Relaxed surfaces of EuHfP2 (R-3m)

Miller indices refer to the conventional cell with roughly a = 3.9 Å, c = 19.7 Å. A slab's termination, or an adsorbate's site, needn't be the most stable one. Unless it was free, the lattice is the bulk crystal's, which may come from another functional.

A (0001) slab (4 Eu, 4 Hf and 8 P atoms, net moment 0.5 μB), relaxed in RPBE:
16
Lattice="3.8964 0 0 0 6.7488 0 0 0 28.7198" pbc="T T F"
Eu 0 0.031 7.993
P 0 2.273 9.58
P 1.948 5.581 9.556
Hf 1.948 1.165 11.047
Hf 0 4.458 11.036
P 1.948 3.379 12.505
P 0 6.739 12.509
Eu 0 2.25 14.36
Eu 1.948 5.624 14.36
P 1.948 1.12 16.215
P 0 4.509 16.211
Hf 0 0.042 17.684
Hf 1.948 3.334 17.673
P 0 2.227 19.14
P 1.948 5.667 19.164
Eu 0 4.468 20.726

A (0001) slab with C added as an adsorbate (1 C, 8 Eu, 8 Hf and 16 P atoms, net moment 0.2 μB), relaxed in RPBE with the first 22 atoms held:
33
Lattice="3.8964 6.7488 0 -3.8964 6.7488 0 0 0 28.7198" pbc="T T F"
Eu 0 0.031 6.743
Eu 0 6.78 6.743
P 0 2.273 8.33
P -1.948 5.581 8.306
P 1.948 5.581 8.306
P 0 9.021 8.33
Hf 0 4.458 9.786
Hf -1.948 7.914 9.797
Hf 1.948 7.914 9.797
Hf 0 11.206 9.786
P -1.948 3.379 11.255
P 1.948 3.379 11.255
P 0 6.739 11.259
P 0 13.488 11.259
Eu 0 2.25 13.11
Eu -1.948 5.624 13.11
Eu 1.948 5.624 13.11
Eu 0 8.998 13.11
P 0 4.509 14.961
P -1.948 7.869 14.965
P 1.948 7.869 14.965
P 0 11.258 14.961
Hf -3.853 6.782 16.429
Hf -0.043 6.782 16.429
Hf 1.948 10.075 16.415
Hf -1.948 10.051 16.452
P 0.005 2.214 17.87
P -1.948 5.655 17.889
P -0.005 8.963 17.87
P 1.948 5.734 17.977
Eu -0.104 4.404 19.577
Eu 0.104 11.153 19.577
C 1.948 5.467 19.699

A (0001) slab with C added as an adsorbate (1 C, 8 Eu, 8 Hf and 16 P atoms, net moment 1 μB), relaxed in RPBE with the first 22 atoms held:
33
Lattice="3.8964 6.7488 0 -3.8964 6.7488 0 0 0 28.7198" pbc="T T F"
Eu 0 0.031 6.743
Eu 0 6.78 6.743
P 0 2.273 8.33
P -1.948 5.581 8.306
P 1.948 5.581 8.306
P 0 9.021 8.33
Hf 0 4.458 9.786
Hf -1.948 7.914 9.797
Hf 1.948 7.914 9.797
Hf 0 11.206 9.786
P -1.948 3.379 11.255
P 1.948 3.379 11.255
P 0 6.739 11.259
P 0 13.488 11.259
Eu 0 2.25 13.11
Eu -1.948 5.624 13.11
Eu 1.948 5.624 13.11
Eu 0 8.998 13.11
P 0 4.509 14.961
P -1.948 7.869 14.965
P 1.948 7.869 14.965
P 0 11.258 14.961
Hf -1.956 3.445 16.399
Hf 1.948 3.434 16.353
Hf -3.883 6.726 16.398
Hf -0.011 6.722 16.396
P -1.944 5.585 17.947
P 1.95 5.864 17.88
P 0.3 2.064 18.036
P -0.279 8.821 18.02
C -1.938 9.478 18.568
Eu 0.171 4.425 19.461
Eu -0.165 11.176 19.458

A (0001) slab (8 Eu, 8 Hf and 16 P atoms, net moment 0.9 μB), relaxed in RPBE with the first 22 atoms held:
32
Lattice="3.8964 6.7488 0 -3.8964 6.7488 0 0 0 28.7198" pbc="T T F"
Eu 0 0.031 6.743
Eu 0 6.78 6.743
P 0 2.273 8.33
P -1.948 5.581 8.306
P 1.948 5.581 8.306
P 0 9.021 8.33
Hf 0 4.458 9.786
Hf -1.948 7.914 9.797
Hf 1.948 7.914 9.797
Hf 0 11.206 9.786
P -1.948 3.379 11.255
P 1.948 3.379 11.255
P 0 6.739 11.259
P 0 13.488 11.259
Eu 0 2.25 13.11
Eu -1.948 5.624 13.11
Eu 1.948 5.624 13.11
Eu 0 8.998 13.11
P 0 4.509 14.961
P -1.948 7.869 14.965
P 1.948 7.869 14.965
P 0 11.258 14.961
Hf 0 0.041 16.433
Hf 0 6.789 16.433
Hf -1.948 10.083 16.422
Hf 1.948 10.084 16.422
P 0 2.227 17.891
P -1.948 5.666 17.913
P 1.948 5.666 17.912
P 0 8.976 17.891
Eu 0 4.469 19.476
Eu 0 11.217 19.476
